Relaxed structures from a DFT study of SiH2I2 adsorbed on Mo(111)

They can include metastable forms and reference structures, such as a clean host or a free molecule. Learned potentials proposed many of the starting structures, and made any amorphous part.

A slab (H2I2Mo84Si), relaxed in rev-vdW-DF2 with the first 42 atoms held:
89
Lattice="11.7814 0 0 -5.8907 10.203 0 0 0 30" pbc="T T F"
Mo 9.257 0.486 6
Mo 1.683 1.943 6
Mo 5.891 3.401 6
Mo -1.683 4.859 6
Mo 2.525 6.316 6
Mo 6.732 7.774 6
Mo -0.841 9.231 6
Mo 6.732 0.972 6.909
Mo -0.841 2.429 6.909
Mo 3.366 3.887 6.909
Mo 7.574 5.344 6.909
Mo 0 6.802 6.909
Mo 4.208 8.26 6.909
Mo -3.366 9.717 6.909
Mo 0 0 7.818
Mo 4.208 1.458 7.818
Mo 8.415 2.915 7.818
Mo 0.842 4.373 7.818
Mo 5.049 5.83 7.818
Mo -2.525 7.288 7.818
Mo 1.683 8.745 7.818
Mo 9.257 0.486 8.727
Mo 1.683 1.943 8.727
Mo 5.891 3.401 8.727
Mo -1.683 4.859 8.727
Mo 2.525 6.316 8.727
Mo 6.732 7.774 8.727
Mo -0.841 9.231 8.727
Mo 6.732 0.972 9.636
Mo -0.841 2.429 9.636
Mo 3.366 3.887 9.636
Mo 7.574 5.344 9.636
Mo 0 6.802 9.636
Mo 4.208 8.26 9.636
Mo -3.366 9.717 9.636
Mo 0 0 10.545
Mo 4.208 1.458 10.545
Mo 8.415 2.915 10.545
Mo 0.842 4.373 10.545
Mo 5.049 5.83 10.545
Mo -2.525 7.288 10.545
Mo 1.683 8.745 10.545
Mo 9.256 0.484 11.469
Mo 1.681 1.939 11.467
Mo 5.891 3.401 11.469
Mo -1.685 4.855 11.461
Mo 2.53 6.314 11.463
Mo 6.729 7.774 11.472
Mo -0.845 9.237 11.465
Mo -0.844 2.417 12.342
Mo 0.002 6.794 12.322
Mo 6.733 0.971 12.4
Mo 3.364 3.882 12.392
Mo 7.569 5.342 12.396
Mo 4.209 8.266 12.406
Mo -3.37 9.7 12.359
Mo 0.005 0.001 13.316
Mo 4.199 1.45 13.315
Mo 8.412 2.908 13.309
Mo 0.83 4.37 13.306
Mo 5.044 5.827 13.313
Mo -2.519 7.294 13.304
Mo 1.67 8.736 13.296
Mo 9.255 0.469 14.243
Mo 1.677 1.952 14.185
Mo -1.715 4.864 14.18
Mo 2.524 6.318 14.232
Mo -0.85 9.228 14.193
Mo 5.886 3.38 14.261
Mo 6.732 7.776 14.256
Mo 6.72 0.966 15.049
Mo -0.844 2.419 15.013
Mo 3.33 3.882 15.034
Mo 7.58 5.348 15.036
Mo -0.005 6.751 15.004
Mo 4.199 8.282 15.045
Mo -3.375 9.685 15.05
Mo 5.045 5.809 15.748
Mo 0 0.008 15.823
Mo 4.166 1.492 15.794
Mo 8.406 2.923 15.796
Mo 0.794 4.394 15.811
Mo -2.493 7.249 15.843
Mo 1.607 8.739 15.808
Si -0.162 7.592 17.354
H -1.692 8.007 17.515
I 2.247 0.298 17.74
I -1.104 2.975 17.737
H 0.001 6.896 18.684

A slab (H2I2Mo84Si), relaxed in rev-vdW-DF2 with the first 42 atoms held:
89
Lattice="11.7814 0 0 -5.8907 10.203 0 0 0 30" pbc="T T F"
Mo 9.257 0.486 6
Mo 1.683 1.943 6
Mo 5.891 3.401 6
Mo -1.683 4.859 6
Mo 2.525 6.316 6
Mo 6.732 7.774 6
Mo -0.841 9.231 6
Mo 6.732 0.972 6.909
Mo -0.841 2.429 6.909
Mo 3.366 3.887 6.909
Mo 7.574 5.344 6.909
Mo 0 6.802 6.909
Mo 4.208 8.26 6.909
Mo -3.366 9.717 6.909
Mo 0 0 7.818
Mo 4.208 1.458 7.818
Mo 8.415 2.915 7.818
Mo 0.842 4.373 7.818
Mo 5.049 5.83 7.818
Mo -2.525 7.288 7.818
Mo 1.683 8.745 7.818
Mo 9.257 0.486 8.727
Mo 1.683 1.943 8.727
Mo 5.891 3.401 8.727
Mo -1.683 4.859 8.727
Mo 2.525 6.316 8.727
Mo 6.732 7.774 8.727
Mo -0.841 9.231 8.727
Mo 6.732 0.972 9.636
Mo -0.841 2.429 9.636
Mo 3.366 3.887 9.636
Mo 7.574 5.344 9.636
Mo 0 6.802 9.636
Mo 4.208 8.26 9.636
Mo -3.366 9.717 9.636
Mo 0 0 10.545
Mo 4.208 1.458 10.545
Mo 8.415 2.915 10.545
Mo 0.842 4.373 10.545
Mo 5.049 5.83 10.545
Mo -2.525 7.288 10.545
Mo 1.683 8.745 10.545
Mo -1.681 4.857 11.439
Mo 9.258 0.481 11.472
Mo 1.681 1.945 11.476
Mo 5.889 3.399 11.47
Mo 2.525 6.315 11.473
Mo 6.731 7.777 11.472
Mo -0.839 9.23 11.472
Mo 6.733 0.955 12.346
Mo -0.846 2.426 12.396
Mo 3.364 3.881 12.396
Mo 7.576 5.343 12.379
Mo -0.01 6.791 12.364
Mo 4.202 8.261 12.395
Mo -3.365 9.726 12.351
Mo 0.01 0.008 13.327
Mo 4.208 1.449 13.315
Mo 8.396 2.902 13.297
Mo 0.832 4.384 13.316
Mo 5.059 5.83 13.319
Mo -2.53 7.301 13.294
Mo 1.672 8.722 13.331
Mo -1.707 4.871 14.087
Mo 9.262 0.488 14.228
Mo 1.679 1.953 14.246
Mo 5.883 3.383 14.189
Mo 2.517 6.312 14.246
Mo 6.748 7.772 14.194
Mo -0.865 9.209 14.21
Mo 6.722 0.915 15.014
Mo 3.396 3.862 15.032
Mo 4.215 8.273 15.031
Mo -3.356 9.747 15.03
Mo -0.859 2.415 15.077
Mo 7.582 5.337 15.077
Mo -0.027 6.789 15.154
Mo 4.22 1.497 15.824
Mo 8.4 2.942 15.826
Mo 0.803 4.364 15.797
Mo 5.037 5.827 15.758
Mo 1.664 8.693 15.807
Mo 5.876 10.172 15.816
Mo -2.576 7.238 15.908
Si -1.715 4.813 16.602
H 0.538 7.498 16.8
H -2.201 6.2 17.437
I 6.605 1.494 17.727
I -3.686 9.269 17.74

A slab (H2I2Mo84Si), relaxed in rev-vdW-DF2 with the first 42 atoms held:
89
Lattice="11.7814 0 0 -5.8907 10.203 0 0 0 30" pbc="T T F"
Mo 9.257 0.486 6
Mo 1.683 1.943 6
Mo 5.891 3.401 6
Mo -1.683 4.859 6
Mo 2.525 6.316 6
Mo 6.732 7.774 6
Mo -0.841 9.231 6
Mo 6.732 0.972 6.909
Mo -0.841 2.429 6.909
Mo 3.366 3.887 6.909
Mo 7.574 5.344 6.909
Mo 0 6.802 6.909
Mo 4.208 8.26 6.909
Mo -3.366 9.717 6.909
Mo 0 0 7.818
Mo 4.208 1.458 7.818
Mo 8.415 2.915 7.818
Mo 0.842 4.373 7.818
Mo 5.049 5.83 7.818
Mo -2.525 7.288 7.818
Mo 1.683 8.745 7.818
Mo 9.257 0.486 8.727
Mo 1.683 1.943 8.727
Mo 5.891 3.401 8.727
Mo -1.683 4.859 8.727
Mo 2.525 6.316 8.727
Mo 6.732 7.774 8.727
Mo -0.841 9.231 8.727
Mo 6.732 0.972 9.636
Mo -0.841 2.429 9.636
Mo 3.366 3.887 9.636
Mo 7.574 5.344 9.636
Mo 0 6.802 9.636
Mo 4.208 8.26 9.636
Mo -3.366 9.717 9.636
Mo 0 0 10.545
Mo 4.208 1.458 10.545
Mo 8.415 2.915 10.545
Mo 0.842 4.373 10.545
Mo 5.049 5.83 10.545
Mo -2.525 7.288 10.545
Mo 1.683 8.745 10.545
Mo 1.684 1.94 11.443
Mo 9.258 0.485 11.472
Mo 5.89 3.393 11.476
Mo -1.685 4.858 11.463
Mo 2.529 6.317 11.47
Mo 6.732 7.771 11.469
Mo -0.845 9.234 11.473
Mo 4.213 8.247 12.349
Mo 6.727 0.963 12.401
Mo -0.845 2.42 12.383
Mo 3.358 3.877 12.362
Mo 7.573 5.336 12.389
Mo -0.005 6.809 12.392
Mo -3.368 9.727 12.366
Mo 4.189 1.457 13.323
Mo 8.429 2.91 13.318
Mo 0.833 4.385 13.279
Mo 5.034 5.807 13.322
Mo -2.525 7.296 13.296
Mo 1.694 8.741 13.309
Mo 5.887 10.185 13.316
Mo 1.653 1.953 14.096
Mo 9.275 0.473 14.202
Mo 5.88 3.381 14.248
Mo -1.662 4.862 14.235
Mo 2.503 6.312 14.225
Mo 6.731 7.772 14.189
Mo -0.851 9.233 14.257
Mo 6.756 0.945 15.03
Mo 7.571 5.344 15.015
Mo -0.009 6.837 15.034
Mo 4.22 8.208 15.024
Mo -0.834 2.403 15.081
Mo 3.349 3.883 15.133
Mo -3.37 9.711 15.089
Mo 4.143 1.477 15.819
Mo 8.408 2.915 15.76
Mo 0.782 4.405 15.822
Mo 5.035 5.768 15.8
Mo -2.541 7.223 15.797
Mo 1.676 8.775 15.801
Mo 0.011 0.023 15.875
Si 1.618 2.035 16.621
H 3.967 4.517 16.789
H 1.189 3.466 17.413
I 3.935 8.808 17.724
I -3.728 8.789 17.803

A slab (H2I2Mo84Si), relaxed in rev-vdW-DF2 with the first 42 atoms held:
89
Lattice="11.7814 0 0 -5.8907 10.203 0 0 0 30" pbc="T T F"
Mo 9.257 0.486 6
Mo 1.683 1.943 6
Mo 5.891 3.401 6
Mo -1.683 4.859 6
Mo 2.525 6.316 6
Mo 6.732 7.774 6
Mo -0.841 9.231 6
Mo 6.732 0.972 6.909
Mo -0.841 2.429 6.909
Mo 3.366 3.887 6.909
Mo 7.574 5.344 6.909
Mo 0 6.802 6.909
Mo 4.208 8.26 6.909
Mo -3.366 9.717 6.909
Mo 0 0 7.818
Mo 4.208 1.458 7.818
Mo 8.415 2.915 7.818
Mo 0.842 4.373 7.818
Mo 5.049 5.83 7.818
Mo -2.525 7.288 7.818
Mo 1.683 8.745 7.818
Mo 9.257 0.486 8.727
Mo 1.683 1.943 8.727
Mo 5.891 3.401 8.727
Mo -1.683 4.859 8.727
Mo 2.525 6.316 8.727
Mo 6.732 7.774 8.727
Mo -0.841 9.231 8.727
Mo 6.732 0.972 9.636
Mo -0.841 2.429 9.636
Mo 3.366 3.887 9.636
Mo 7.574 5.344 9.636
Mo 0 6.802 9.636
Mo 4.208 8.26 9.636
Mo -3.366 9.717 9.636
Mo 0 0 10.545
Mo 4.208 1.458 10.545
Mo 8.415 2.915 10.545
Mo 0.842 4.373 10.545
Mo 5.049 5.83 10.545
Mo -2.525 7.288 10.545
Mo 1.683 8.745 10.545
Mo 9.252 0.486 11.465
Mo 1.686 1.948 11.464
Mo 5.893 3.397 11.465
Mo -1.681 4.858 11.468
Mo 2.519 6.318 11.464
Mo 6.735 7.773 11.46
Mo -0.841 9.231 11.468
Mo 6.73 0.966 12.4
Mo -0.841 2.423 12.398
Mo 3.365 3.886 12.396
Mo 7.57 5.337 12.402
Mo -0.004 6.796 12.401
Mo 4.207 8.255 12.399
Mo -3.37 9.715 12.402
Mo 11.774 0.001 13.244
Mo 5.041 5.83 13.243
Mo 4.201 1.458 13.291
Mo 8.415 2.914 13.291
Mo 0.839 4.371 13.295
Mo -2.53 7.285 13.281
Mo 1.684 8.742 13.292
Mo 6.721 7.772 14.243
Mo 9.263 0.48 14.285
Mo 1.673 1.938 14.284
Mo 5.88 3.408 14.28
Mo -1.689 4.855 14.301
Mo 2.533 6.314 14.284
Mo -0.85 9.226 14.293
Mo 6.729 0.971 15.017
Mo -0.843 2.415 15.034
Mo 3.365 3.888 15.034
Mo 7.551 5.35 15.023
Mo -0.002 6.8 15.024
Mo 4.219 8.253 15.032
Mo -3.387 9.709 15.023
Mo 4.204 1.449 15.738
Mo 8.407 2.911 15.737
Mo 0.838 4.375 15.744
Mo 1.674 8.74 15.737
Mo 11.755 0.017 15.784
Mo 5.016 5.808 15.786
Mo -2.526 7.28 15.754
H -3.559 7.446 17.631
I 5.448 5.846 18.605
I -5.455 10.024 18.597
Si 7.261 7.648 18.81
H -3.802 7.502 20.126

A slab (H2I2Mo84Si), relaxed in rev-vdW-DF2 with the first 42 atoms held:
89
Lattice="11.7814 0 0 -5.8907 10.203 0 0 0 30" pbc="T T F"
Mo 9.257 0.486 6
Mo 1.683 1.943 6
Mo 5.891 3.401 6
Mo -1.683 4.859 6
Mo 2.525 6.316 6
Mo 6.732 7.774 6
Mo -0.841 9.231 6
Mo 6.732 0.972 6.909
Mo -0.841 2.429 6.909
Mo 3.366 3.887 6.909
Mo 7.574 5.344 6.909
Mo 0 6.802 6.909
Mo 4.208 8.26 6.909
Mo -3.366 9.717 6.909
Mo 0 0 7.818
Mo 4.208 1.458 7.818
Mo 8.415 2.915 7.818
Mo 0.842 4.373 7.818
Mo 5.049 5.83 7.818
Mo -2.525 7.288 7.818
Mo 1.683 8.745 7.818
Mo 9.257 0.486 8.727
Mo 1.683 1.943 8.727
Mo 5.891 3.401 8.727
Mo -1.683 4.859 8.727
Mo 2.525 6.316 8.727
Mo 6.732 7.774 8.727
Mo -0.841 9.231 8.727
Mo 6.732 0.972 9.636
Mo -0.841 2.429 9.636
Mo 3.366 3.887 9.636
Mo 7.574 5.344 9.636
Mo 0 6.802 9.636
Mo 4.208 8.26 9.636
Mo -3.366 9.717 9.636
Mo 0 0 10.545
Mo 4.208 1.458 10.545
Mo 8.415 2.915 10.545
Mo 0.842 4.373 10.545
Mo 5.049 5.83 10.545
Mo -2.525 7.288 10.545
Mo 1.683 8.745 10.545
Mo 9.26 0.481 11.466
Mo 1.681 1.944 11.468
Mo 5.89 3.399 11.46
Mo -1.68 4.862 11.464
Mo 2.521 6.318 11.465
Mo 6.737 7.777 11.464
Mo -0.841 9.231 11.467
Mo 6.733 0.968 12.402
Mo -0.845 2.424 12.396
Mo 3.364 3.884 12.404
Mo 7.572 5.34 12.398
Mo -0.002 6.799 12.399
Mo 4.208 8.252 12.395
Mo -3.367 9.715 12.401
Mo 8.414 2.916 13.246
Mo 5.048 5.832 13.246
Mo 4.203 1.458 13.28
Mo 0.836 4.369 13.292
Mo -2.533 7.284 13.289
Mo 1.68 8.746 13.292
Mo 5.884 10.2 13.294
Mo 5.888 3.4 14.247
Mo 9.248 0.489 14.285
Mo 1.676 1.942 14.301
Mo -1.699 4.848 14.282
Mo 2.526 6.312 14.28
Mo 6.717 7.76 14.284
Mo -0.85 9.232 14.294
Mo 6.731 0.984 15.026
Mo -0.859 2.428 15.032
Mo 3.376 3.892 15.025
Mo 7.559 5.328 15.03
Mo -0.005 6.795 15.017
Mo 4.203 8.25 15.031
Mo -3.377 9.709 15.023
Mo 0.829 4.367 15.737
Mo -2.535 7.282 15.736
Mo 1.665 8.737 15.738
Mo 5.885 10.195 15.743
Mo 4.187 1.441 15.755
Mo 8.434 2.914 15.786
Mo 5.039 5.854 15.783
H 4.816 2.189 17.655
I 8.004 2.6 18.591
I 4.762 5.399 18.595
Si 5.475 2.95 18.814
H 5.011 2.409 20.141
